Relaxed structures from a DFT study of the aqueous cleavage of the Si-Si bond of SiH(OH)-SiH2 in the ring SiH(OH)(SiH2)3 (a cluster model of amorphous silicon) by F⁻; 3 further explicit waters

They can include metastable forms and fragments. Learned potentials proposed many of the starting structures.

The reactants' complex (1 F, 14 H, 4 O and 4 Si atoms, charge -1, singlet), relaxed in B3LYP-D4 in a continuum of water:
23
pbc="F F F"
O -1.238 1.401 -0.915
Si -0.906 1.095 0.676
Si -0.363 -1.094 1.402
Si 0.99 -0.083 3.062
Si 1.07 1.873 1.729
F 0.399 0.397 -2.514
O -3.108 -0.605 -1.808
O -0.77 -1.928 -2.644
O 2.685 -0.227 -1.402
H -0.562 1.033 -1.586
H -2.072 1.583 1.464
H -1.453 -2.007 1.84
H 0.491 -1.814 0.418
H 0.243 0.138 4.33
H 2.288 -0.736 3.375
H 1.071 3.2 2.402
H 2.253 1.807 0.824
H -2.639 0.196 -1.502
H -2.369 -1.18 -2.109
H -0.273 -1.063 -2.608
H -0.399 -2.456 -1.921
H 1.817 0.039 -1.806
H 2.845 0.429 -0.708

The products' complex (1 F, 14 H, 4 O and 4 Si atoms, charge -1, singlet), relaxed in B3LYP-D4 in a continuum of water:
23
pbc="F F F"
O -0.215 0.658 1.659
Si 0.444 1.982 1.085
Si -0.176 2.377 -1.156
Si 0.934 0.835 -2.538
Si 0.714 -1.351 -1.711
F -0.041 3.315 1.936
O 0.973 -1.509 2.537
O -1.373 -2.888 1.778
O -2.416 -0.468 0.777
H -1.581 0.011 1.076
H 1.929 2.03 1.242
H -1.644 2.177 -1.323
H 0.145 3.76 -1.614
H 2.385 1.173 -2.597
H 0.407 0.886 -3.931
H 1.444 -1.491 -0.425
H 1.27 -2.341 -2.673
H 1.657 -1.728 1.886
H 0.571 -0.648 2.203
H -1.827 -2.109 1.386
H -0.514 -2.513 2.076
H -2.368 -0.476 -0.19
H -0.717 -1.679 -1.482

An intermediate (1 F, 14 H, 4 O and 4 Si atoms, charge -1, singlet), relaxed in B3LYP-D4 in a continuum of water:
23
pbc="F F F"
O 0.677 -1.654 1.044
Si 0.335 -1.231 -0.578
Si -0.204 0.922 -1.411
Si 1.668 0.953 -2.825
Si 2.69 -0.382 -1.169
F -1.319 -1.751 -0.278
O -3.471 -0.18 0.458
O -2.02 1.581 2.102
O -0.77 -0.621 3.119
H 1.603 -1.494 1.278
H 0.509 -2.264 -1.646
H 0.077 1.917 -0.327
H -1.576 1.233 -1.915
H 2.222 2.291 -3.175
H 1.393 0.232 -4.102
H 3.754 -1.286 -1.724
H 3.448 0.58 -0.296
H -2.742 -0.764 0.171
H -3.02 0.496 1.012
H -1.504 0.837 2.503
H -1.38 2.059 1.553
H -0.126 -0.458 3.825
H -0.245 -1.017 2.379

An intermediate (1 F, 14 H, 4 O and 4 Si atoms, charge -1, singlet), relaxed in B3LYP-D4 in a continuum of water:
23
pbc="F F F"
O -0.012 0.52 -2.141
Si -1.586 0.369 -1.697
Si -2 1.023 0.518
Si -0.71 -0.257 2.015
Si -0.501 -2.456 1.16
F -2.476 1.321 -2.698
O 1.57 2.193 -0.844
O 1.672 -1.641 -1.293
O 3.014 0.169 0.284
H 0.556 1.206 -1.675
H -1.996 -1.009 -2.054
H -3.458 0.8 0.744
H -1.773 2.497 0.587
H -1.324 0.006 3.362
H 0.608 0.454 2.084
H -0.222 -3.166 2.481
H -2 -2.739 1.108
H 2.128 1.527 -0.364
H 1.1 2.681 -0.151
H 1.116 -0.964 -1.733
H 1.051 -2.039 -0.622
H 2.579 -0.543 -0.252
H 2.664 0.046 1.18

A reactant or product on its own (8 H, 1 O and 4 Si atoms, singlet), relaxed in B3LYP-D4 in a continuum of water:
13
pbc="F F F"
O -2.357 -1.635 0.413
Si -1.235 -0.634 -0.308
Si 1.055 -1.22 -0.429
Si 1.514 1.101 -0.388
Si -0.582 1.422 0.666
H -2.179 -1.935 1.318
H -1.766 -0.391 -1.676
H 1.549 -2.042 -1.565
H 1.513 -1.834 0.849
H 2.722 1.54 0.358
H 1.542 1.685 -1.756
H -0.415 1.286 2.14
H -1.359 2.657 0.38

A reactant or product on its own (1 F, 9 H, 1 O and 4 Si atoms, singlet), relaxed in B3LYP-D4 in a continuum of water:
15
pbc="F F F"
O 2.129 1.384 -0.781
Si 2.147 0.695 0.711
F 2.867 -0.769 0.598
Si 0.018 0.318 1.627
Si -1.19 -1.216 0.319
Si -1.728 -0.269 -1.76
H 1.482 1.108 -1.45
H 3.072 1.527 1.508
H 0.207 -0.2 3.01
H -0.7 1.618 1.702
H -0.36 -2.435 0.122
H -2.435 -1.611 1.034
H -0.484 0.224 -2.413
H -2.378 -1.259 -2.658
H -2.647 0.884 -1.57
